Relaxed crystal structures

HfTiRu2 (P4/mmm), relaxed in r2SCAN:
{"group": "P4/mmm", "cell": {"a": 4.456, "c": 3.16}, "sites": [["Hf", "1a", 0, 0, 0], ["Ti", "1c", 0.5, 0.5, 0], ["Ru", "2e", 0, 0.5, 0.5]]}

HfTiIr6 (Fm-3m), relaxed in r2SCAN:
{"group": "Fm-3m", "cell": {"a": 7.797}, "sites": [["Hf", "4a", 0, 0, 0], ["Ti", "4b", 0.5, 0.5, 0.5], ["Ir", "24d", 0, 0.25, 0.25]]}

HfTiIr2Pt4 (I4/mmm), relaxed in r2SCAN:
{"group": "I4/mmm", "cell": {"a": 5.527, "c": 7.995}, "sites": [["Hf", "2a", 0, 0, 0], ["Ti", "2b", 0, 0, 0.5], ["Ir", "4c", 0, 0.5, 0], ["Pt", "8f", 0.25, 0.25, 0.25]]}

HfTiIr2Pt4 (I4/mmm), relaxed in PBEsol:
{"group": "I4/mmm", "cell": {"a": 5.5, "c": 7.95}, "sites": [["Hf", "2a", 0, 0, 0], ["Ti", "2b", 0, 0, 0.5], ["Ir", "4c", 0, 0.5, 0], ["Pt", "8f", 0.25, 0.25, 0.25]]}

Sc2HfTiIr4 (I4/mmm), relaxed in r2SCAN:
{"group": "I4/mmm", "cell": {"a": 6.537, "c": 6.142}, "sites": [["Hf", "2a", 0, 0, 0], ["Ti", "2b", 0, 0, 0.5], ["Sc", "4c", 0, 0.5, 0], ["Ir", "8f", 0.25, 0.25, 0.25]]}

Sc2HfTiOs4 (I4/mmm), relaxed in r2SCAN:
{"group": "I4/mmm", "cell": {"a": 6.367, "c": 6.346}, "sites": [["Hf", "2a", 0, 0, 0], ["Ti", "2b", 0, 0, 0.5], ["Sc", "4c", 0, 0.5, 0], ["Os", "8f", 0.25, 0.25, 0.25]]}

Sc2HfTiIr4 (Immm), relaxed in r2SCAN:
{"group": "Immm", "cell": {"a": 6.894, "b": 6.176, "c": 6.147}, "sites": [["Hf", "2a", 0, 0, 0], ["Ti", "2c", 0.5, 0.5, 0], ["Sc", "2b", 0, 0.5, 0.5], ["Sc", "2d", 0.5, 0, 0.5], ["Ir", "8k", 0.25, 0.25, 0.25]]}

HfTiFe2 (P4/mmm), relaxed in r2SCAN:
{"group": "P4/mmm", "cell": {"a": 4.29, "c": 3.043}, "sites": [["Hf", "1a", 0, 0, 0], ["Ti", "1c", 0.5, 0.5, 0], ["Fe", "2e", 0, 0.5, 0.5]]}

HfTiFe2 (P4/mmm), relaxed in PBEsol:
{"group": "P4/mmm", "cell": {"a": 4.256, "c": 3.021}, "sites": [["Hf", "1a", 0, 0, 0], ["Ti", "1c", 0.5, 0.5, 0], ["Fe", "2e", 0, 0.5, 0.5]]}

HfTiIr2 (P4/mmm), relaxed in r2SCAN:
{"group": "P4/mmm", "cell": {"a": 4.244, "c": 3.577}, "sites": [["Hf", "1a", 0, 0, 0], ["Ti", "1c", 0.5, 0.5, 0], ["Ir", "2e", 0, 0.5, 0.5]]}

Sc2HfTiIr4 (P4/mmm), relaxed in r2SCAN:
{"group": "P4/mmm", "cell": {"a": 3.083, "c": 13.798}, "sites": [["Hf", "1a", 0, 0, 0], ["Ti", "1b", 0, 0, 0.5], ["Sc", "2g", 0, 0, 0.2563], ["Ir", "2h", 0.5, 0.5, 0.1275], ["Ir", "2h", 0.5, 0.5, 0.3889]]}

Sc2HfTiIr4 (Pmm2), relaxed in r2SCAN:
{"group": "Pmm2", "cell": {"a": 3.076, "b": 4.468, "c": 9.894}, "sites": [["Hf", "1a", 0, 0, 0.14], ["Ti", "1d", 0.5, 0.5, 0.3511], ["Sc", "1c", 0.5, 0, 0.6359], ["Sc", "1b", 0, 0.5, 0.8488], ["Ir", "1a", 0, 0, 0.3991], ["Ir", "1b", 0, 0.5, 0.5734], ["Ir", "1c", 0.5, 0, 0.9061], ["Ir", "1d", 0.5, 0.5, 0.095]]}

Sc2HfTiIr4 (Pm), relaxed in r2SCAN:
{"group": "Pm", "cell": {"a": 4.62, "b": 3.081, "c": 9.275, "beta": 96.05}, "sites": [["Hf", "1a", 0, 0, 0], ["Ti", "1a", 0.5207, 0, 0.2586], ["Sc", "1a", 0.0347, 0, 0.5015], ["Sc", "1a", 0.5236, 0, 0.7498], ["Ir", "1b", 0.4984, 0.5, 0.0237], ["Ir", "1b", 0.022, 0.5, 0.2494], ["Ir", "1b", 0.5353, 0.5, 0.4895], ["Ir", "1b", 0.0275, 0.5, 0.7523]]}
